Relaxed structures: P63/mmc BN(0001) on F-43m InP(111)B

12 cells of BN(0001) on 4 of InP(111)B, with [01-10] along [10-1]; the film is strained by −4.0% and −4.0% in the plane and −2.1% along its normal. The learned potential PET-MAD placed the film on the substrate, for up to three pairs of terminations. DFT then relaxed up to 6 Å on each side of the interface, with the rest of the substrate held and the rest of the film rigid, and the same atoms of each slab alone.

The interface (72 B, 28 In, 72 N and 28 P atoms), relaxed in r2SCAN+rVV10:
200
Lattice="8.3241 0 0 -4.162 7.2089 0 0 0 56" pbc="T T F"
In 4.173 2.575 7.419
In -2.222 5.916 7.418
In 2.248 5.921 7.417
P 0.015 0.289 7.535
P -1.818 3.456 7.534
P 1.844 3.461 7.531
P 0.013 7.205 7.603
In 0.009 0.018 10.122
In -2.058 3.595 10.122
In 2.071 3.595 10.12
In 0.01 7.208 10.212
P 2.083 1.206 11.01
P 6.259 1.204 11.011
P 0.007 4.796 11.011
P 4.169 4.805 10.992
In 2.081 1.202 13.551
In 6.243 1.202 13.551
In 0 4.806 13.551
In 4.162 4.806 13.551
P 0 2.403 14.4
P 4.162 2.403 14.4
P -2.081 6.007 14.4
P 2.081 6.007 14.4
In 0 2.403 16.949
In 4.162 2.403 16.949
In -2.081 6.007 16.949
In 2.081 6.007 16.949
P 0 0 17.799
P 4.162 0 17.799
P -2.081 3.604 17.799
P 2.081 3.604 17.799
In 0 0 20.347
In 4.162 0 20.347
In -2.081 3.604 20.347
In 2.081 3.604 20.347
P 2.081 1.202 21.197
P 6.243 1.202 21.197
P 0 4.806 21.197
P 4.162 4.806 21.197
In 2.081 1.202 23.746
In 6.243 1.202 23.746
In 0 4.806 23.746
In 4.162 4.806 23.746
P -0.005 2.406 24.533
P 4.168 2.405 24.535
P -2.08 6.001 24.538
P 2.079 6.008 24.781
In -0.157 2.49 27.056
In 4.309 2.493 27.053
In -2.094 5.83 27.059
In 2.068 6.015 27.468
P 0.111 0.066 28.014
P 4.027 0.072 28.018
P 2.08 3.474 28.007
P 6.24 3.6 28.251
In 2.067 1.212 29.207
N 1.91 1.249 31.69
N -0.21 2.424 31.75
N -0.172 4.851 31.686
B 1.187 2.46 31.837
B -0.899 3.644 31.777
N -2.293 6.034 31.753
B -0.881 6.048 31.783
B 1.183 0.027 31.88
N 3.967 0.032 32.087
B 3.284 1.241 32.09
B 7.441 1.25 32.138
N 1.878 3.637 32.125
N 6.057 3.645 32.099
B 5.353 4.846 32.09
B 1.185 4.852 32.061
N 8.155 0.049 32.236
B 5.35 0.039 32.342
B 5.364 2.451 32.346
N 6.066 1.248 32.434
N 3.952 2.429 32.415
B 3.263 3.644 32.358
N 3.987 4.848 32.439
N 1.872 6.034 32.402
B 3.281 6.052 32.399
N 2.228 0.722 35.14
N 0.117 1.905 35.221
N 0.149 4.326 35.166
N -1.965 5.508 35.201
B -1.246 6.717 35.225
B 0.826 0.705 35.288
B 0.835 3.114 35.252
B -1.255 4.309 35.276
B 2.915 1.909 35.465
N 2.217 3.118 35.488
B 0.835 5.515 35.473
N 0.136 6.723 35.46
B 7.076 1.909 35.551
N 6.384 3.12 35.569
B 4.998 5.514 35.553
N 4.309 6.727 35.6
B 4.987 0.706 35.73
N 6.387 0.721 35.843
N 4.28 1.906 35.788
B 4.996 3.115 35.775
B 2.906 4.311 35.753
N 4.309 4.326 35.844
N 2.199 5.512 35.809
B 2.918 6.721 35.795
N 0.813 0.728 38.892
B 2.2 0.729 38.892
N 4.975 0.728 38.892
B 6.362 0.729 38.892
B 0.12 1.93 38.892
N 2.894 1.93 38.892
B 4.282 1.93 38.892
N 7.056 1.93 38.892
N 0.813 3.131 38.892
B 2.2 3.131 38.892
N 4.975 3.131 38.892
B 6.363 3.131 38.892
N -1.268 4.333 38.892
B 0.12 4.333 38.892
N 2.894 4.333 38.892
B 4.282 4.333 38.892
B -1.962 5.535 38.892
N 0.813 5.534 38.892
B 2.201 5.535 38.892
N 4.975 5.534 38.892
N -1.268 6.736 38.892
B 0.119 6.736 38.892
N 2.894 6.736 38.892
B 4.282 6.736 38.892
B 0.811 0.73 42.061
N 2.199 0.729 42.061
B 4.973 0.73 42.061
N 6.361 0.729 42.061
N 0.118 1.931 42.061
B 2.892 1.931 42.061
N 4.28 1.931 42.061
B 7.054 1.931 42.061
B 0.811 3.132 42.061
N 2.199 3.132 42.061
B 4.973 3.132 42.061
N 6.361 3.132 42.061
B -1.27 4.334 42.061
N 0.118 4.334 42.061
B 2.892 4.334 42.061
N 4.28 4.334 42.061
N -1.963 5.535 42.061
B 0.811 5.535 42.061
N 2.199 5.535 42.061
B 4.973 5.535 42.061
B -1.27 6.737 42.061
N 0.118 6.737 42.061
B 2.892 6.737 42.061
N 4.28 6.737 42.061
N 0.816 0.705 45.302
B 2.203 0.705 45.302
N 4.978 0.705 45.302
B 6.365 0.705 45.302
B 0.122 1.906 45.302
N 2.897 1.906 45.302
B 4.284 1.906 45.302
N 7.059 1.906 45.302
N 0.816 3.108 45.302
B 2.203 3.108 45.302
N 4.978 3.108 45.302
B 6.365 3.108 45.302
N -1.266 4.309 45.302
B 0.122 4.309 45.302
N 2.897 4.309 45.302
B 4.284 4.309 45.302
B -1.959 5.511 45.302
N 0.816 5.511 45.302
B 2.203 5.511 45.302
N 4.978 5.511 45.302
N -1.266 6.712 45.302
B 0.122 6.712 45.302
N 2.897 6.712 45.302
B 4.284 6.712 45.302
B 0.814 0.73 48.569
N 2.201 0.73 48.565
B 4.976 0.73 48.569
N 6.363 0.73 48.565
N 0.12 1.931 48.565
B 2.895 1.931 48.569
N 4.282 1.931 48.565
B 7.057 1.931 48.569
B 0.814 3.133 48.569
N 2.201 3.132 48.565
B 4.976 3.133 48.569
N 6.363 3.132 48.565
B -1.267 4.334 48.569
N 0.12 4.334 48.565
B 2.895 4.334 48.569
N 4.282 4.334 48.565
N -1.961 5.535 48.565
B 0.814 5.536 48.569
N 2.201 5.535 48.565
B 4.976 5.536 48.569
B -1.267 6.737 48.569
N 0.12 6.737 48.565
B 2.895 6.737 48.569
N 4.282 6.737 48.565

The strained slab of P63/mmc BN(0001) alone (72 B and 72 N atoms), relaxed in r2SCAN+rVV10:
144
Lattice="8.3241 0 0 -4.162 7.2089 0 0 0 30.24" pbc="T T F"
N 1.966 1.163 6.691
N -0.115 4.767 6.69
N -0.151 2.344 6.774
B 1.258 2.364 6.772
B -0.832 3.562 6.846
N -2.231 5.949 6.774
B -0.822 5.968 6.772
B -2.913 7.166 6.846
B 3.338 1.165 7.011
N 1.961 3.564 6.984
B 1.257 4.769 7.011
N -0.119 7.168 6.984
B 7.502 1.166 7.152
N 6.125 3.566 7.171
B 5.421 4.772 7.152
N 4.044 7.169 7.171
B 3.328 3.56 7.314
B 1.247 7.165 7.314
N 4.013 2.345 7.378
B 5.422 2.366 7.386
N 1.932 5.949 7.378
B 3.342 5.97 7.387
N 6.127 1.162 7.464
N 4.045 4.766 7.464
N 2.24 0.732 10.145
N 0.16 4.335 10.145
N 0.131 1.917 10.225
B 0.849 3.125 10.224
N -1.949 5.52 10.225
B -1.232 6.73 10.224
B 0.84 0.716 10.289
B -1.24 4.32 10.289
B 2.932 1.921 10.439
N 2.237 3.131 10.427
B 0.851 5.526 10.439
N 0.156 6.736 10.426
B 7.092 1.921 10.566
N 6.402 3.134 10.598
B 5.012 5.526 10.566
N 4.322 6.738 10.598
B 5.003 0.717 10.718
B 2.921 4.322 10.718
N 6.403 0.73 10.847
N 4.294 1.916 10.776
B 5.011 3.126 10.786
N 4.321 4.336 10.847
N 2.212 5.521 10.777
B 2.931 6.729 10.786
N 0.838 0.725 13.874
B 2.225 0.726 13.874
N 5 0.725 13.874
B 6.387 0.726 13.874
B 0.144 1.927 13.874
N 2.919 1.927 13.874
B 4.306 1.927 13.874
N 7.081 1.927 13.874
N 0.838 3.128 13.874
B 2.225 3.129 13.874
N 5 3.128 13.874
B 6.387 3.129 13.874
N -1.243 4.33 13.874
B 0.144 4.33 13.874
N 2.919 4.33 13.874
B 4.306 4.33 13.874
B -1.937 5.532 13.874
N 0.838 5.531 13.874
B 2.225 5.532 13.874
N 5 5.531 13.874
N -1.243 6.733 13.874
B 0.144 6.733 13.874
N 2.919 6.733 13.874
B 4.306 6.733 13.874
B 0.836 0.727 17.043
N 2.223 0.727 17.043
B 4.998 0.727 17.043
N 6.385 0.727 17.043
N 0.142 1.928 17.043
B 2.917 1.928 17.043
N 4.304 1.928 17.043
B 7.079 1.928 17.043
B 0.836 3.13 17.043
N 2.223 3.13 17.043
B 4.998 3.13 17.043
N 6.385 3.13 17.043
B -1.245 4.331 17.043
N 0.142 4.331 17.043
B 2.917 4.331 17.043
N 4.304 4.331 17.043
N -1.939 5.532 17.043
B 0.836 5.533 17.043
N 2.223 5.532 17.043
B 4.998 5.533 17.043
B -1.245 6.734 17.043
N 0.142 6.734 17.043
B 2.917 6.734 17.043
N 4.304 6.734 17.043
N 0.84 0.702 20.284
B 2.228 0.702 20.285
N 5.002 0.702 20.284
B 6.39 0.702 20.285
B 0.147 1.904 20.285
N 2.921 1.903 20.284
B 4.309 1.904 20.285
N 7.083 1.903 20.284
N 0.84 3.105 20.284
B 2.228 3.105 20.285
N 5.002 3.105 20.284
B 6.39 3.105 20.285
N -1.241 4.306 20.284
B 0.147 4.307 20.285
N 2.921 4.306 20.284
B 4.309 4.307 20.285
B -1.934 5.508 20.285
N 0.84 5.508 20.284
B 2.228 5.508 20.285
N 5.002 5.508 20.284
N -1.241 6.709 20.284
B 0.147 6.71 20.285
N 2.921 6.709 20.284
B 4.309 6.71 20.285
N 2.225 0.727 23.547
N 6.388 0.727 23.547
N 0.144 1.928 23.547
N 4.306 1.928 23.547
N 2.225 3.13 23.547
N 6.387 3.13 23.547
N 0.144 4.331 23.547
N 4.306 4.331 23.547
N -1.937 5.533 23.547
N 2.225 5.533 23.547
N 0.144 6.734 23.547
N 4.306 6.734 23.547
B 0.838 0.727 23.552
B 5 0.727 23.552
B 2.919 1.928 23.552
B 7.081 1.928 23.552
B 0.838 3.13 23.552
B 5 3.13 23.552
B -1.243 4.331 23.552
B 2.919 4.331 23.552
B 0.838 5.533 23.552
B 5 5.533 23.552
B -1.243 6.734 23.552
B 2.919 6.734 23.552

The interface (72 B, 28 In, 72 N and 28 P atoms), relaxed in r2SCAN+rVV10:
200
Lattice="8.3241 0 0 -4.162 7.2089 0 0 0 56" pbc="T T F"
P -2.079 6.01 6.625
In -2.077 3.839 8.193
In -3.952 7.098 8.2
In -0.203 7.091 8.2
P 6.247 1.202 8.783
In 2.088 3.614 9.084
P 2.087 1.191 9.374
P -0.014 4.817 9.373
P 4.189 4.822 9.375
In 6.242 1.203 11.563
In 2.081 1.203 11.899
In 0.002 4.806 11.899
In 4.161 4.806 11.9
P 0 2.403 12.659
P 4.162 2.403 12.659
P -2.081 6.007 12.659
P 2.081 6.007 12.659
In 0 2.403 15.208
In 4.162 2.403 15.208
In -2.081 6.007 15.208
In 2.081 6.007 15.208
P 0 0 16.058
P 4.162 0 16.058
P -2.081 3.604 16.058
P 2.081 3.604 16.058
In 0 0 18.607
In 4.162 0 18.607
In -2.081 3.604 18.607
In 2.081 3.604 18.607
P 2.081 1.202 19.456
P 6.243 1.202 19.456
P 0 4.806 19.456
P 4.162 4.806 19.456
In 2.081 1.202 22.005
In 6.243 1.202 22.005
In 0 4.806 22.005
In 4.162 4.806 22.005
P 0 2.403 22.854
P 4.162 2.403 22.854
P -2.081 6.007 22.854
P 2.081 6.007 22.854
In -0.007 2.393 25.403
In 4.156 2.412 25.42
In -2.096 6.023 25.403
In 2.092 6.027 25.403
P 0 0.007 26.209
P -2.052 3.631 26.273
P 2.042 3.634 26.268
P -0.002 7.18 26.278
In 0.003 0.013 28.753
In 4.163 0.481 28.792
In 2.478 3.39 28.778
In 5.839 3.389 28.788
P 6.32 1.177 29.847
P 4.154 4.9 29.847
P 2.009 1.185 29.85
N 0.146 4.964 32.398
B -0.555 3.75 32.652
B 1.541 4.963 32.684
B -0.556 6.173 32.669
N -1.951 3.751 32.83
N 4.302 0.165 32.894
N 0.141 2.548 32.881
N 2.232 3.758 32.902
N -1.948 6.172 32.868
N 2.235 6.167 32.898
B 5.697 0.165 33.029
B 1.534 2.55 33.036
B -2.642 4.961 32.996
B 1.536 0.148 33.209
B 3.615 1.349 33.214
B -0.547 1.366 33.206
B 5.698 2.567 33.178
B 3.604 3.762 33.208
B 3.603 6.162 33.218
N 2.222 1.36 33.331
N 6.385 1.358 33.31
N 4.307 2.56 33.343
N 4.313 4.962 33.314
N 0.143 0.156 33.361
N -0.632 3.859 36.009
B 0.074 5.078 35.975
N 1.482 5.077 36.019
N -0.629 6.292 36.083
B 0.07 2.672 36.28
N 1.463 2.673 36.339
B -1.999 3.87 36.341
B 2.161 3.879 36.294
B 2.159 6.269 36.331
B 4.231 0.268 36.363
N 5.622 0.263 36.414
B -1.998 6.281 36.389
B 2.154 1.476 36.547
B 6.319 1.467 36.535
N -2.689 5.074 36.466
B 0.076 0.27 36.624
N 1.472 0.263 36.63
N -0.612 1.482 36.552
N 3.547 1.46 36.613
B 4.239 2.672 36.621
N 5.635 2.679 36.583
N 3.531 3.875 36.578
B 4.241 5.074 36.574
N 3.531 6.273 36.6
N 0.061 0.259 39.745
B 1.448 0.259 39.746
N 4.223 0.259 39.745
B 5.61 0.259 39.746
B -0.633 1.461 39.746
N 2.142 1.46 39.745
B 3.529 1.461 39.746
N 6.304 1.46 39.745
N 0.061 2.662 39.745
B 1.448 2.662 39.746
N 4.223 2.662 39.745
B 5.61 2.662 39.746
N -2.02 3.863 39.745
B -0.633 3.864 39.746
N 2.142 3.863 39.745
B 3.529 3.864 39.746
B -2.714 5.065 39.746
N 0.061 5.065 39.745
B 1.448 5.065 39.746
N 4.223 5.065 39.745
N -2.02 6.266 39.745
B -0.633 6.267 39.746
N 2.142 6.266 39.745
B 3.529 6.267 39.746
B 0.059 0.26 42.914
N 1.447 0.26 42.914
B 4.221 0.26 42.914
N 5.609 0.26 42.914
N -0.634 1.462 42.914
B 2.14 1.462 42.914
N 3.528 1.462 42.914
B 6.302 1.462 42.914
B 0.059 2.663 42.914
N 1.447 2.663 42.914
B 4.221 2.663 42.914
N 5.609 2.663 42.914
B -2.022 3.865 42.914
N -0.634 3.864 42.914
B 2.14 3.865 42.914
N 3.528 3.864 42.914
N -2.715 5.066 42.914
B 0.059 5.066 42.914
N 1.447 5.066 42.914
B 4.221 5.066 42.914
B -2.022 6.268 42.914
N -0.634 6.267 42.914
B 2.14 6.268 42.914
N 3.528 6.267 42.914
N 0.063 0.235 46.156
B 1.451 0.236 46.156
N 4.226 0.235 46.156
B 5.613 0.236 46.156
B -0.63 1.437 46.156
N 2.144 1.437 46.156
B 3.532 1.437 46.156
N 6.306 1.437 46.156
N 0.064 2.638 46.156
B 1.451 2.639 46.156
N 4.226 2.638 46.156
B 5.613 2.639 46.156
N -2.018 3.84 46.156
B -0.63 3.84 46.156
N 2.144 3.84 46.156
B 3.532 3.84 46.156
B -2.711 5.042 46.156
N 0.063 5.041 46.156
B 1.451 5.042 46.156
N 4.226 5.041 46.156
N -2.018 6.243 46.156
B -0.63 6.243 46.156
N 2.144 6.243 46.156
B 3.532 6.243 46.156
B 0.062 0.26 49.423
N 1.449 0.26 49.418
B 4.224 0.26 49.423
N 5.611 0.26 49.418
N -0.632 1.462 49.418
B 2.143 1.462 49.423
N 3.53 1.462 49.418
B 6.305 1.462 49.423
B 0.062 2.663 49.423
N 1.449 2.663 49.418
B 4.224 2.663 49.423
N 5.611 2.663 49.418
B -2.019 3.865 49.423
N -0.632 3.865 49.418
B 2.143 3.865 49.423
N 3.53 3.865 49.418
N -2.713 5.066 49.418
B 0.062 5.066 49.423
N 1.449 5.066 49.418
B 4.224 5.066 49.423
B -2.019 6.268 49.423
N -0.632 6.268 49.418
B 2.143 6.268 49.423
N 3.53 6.268 49.418
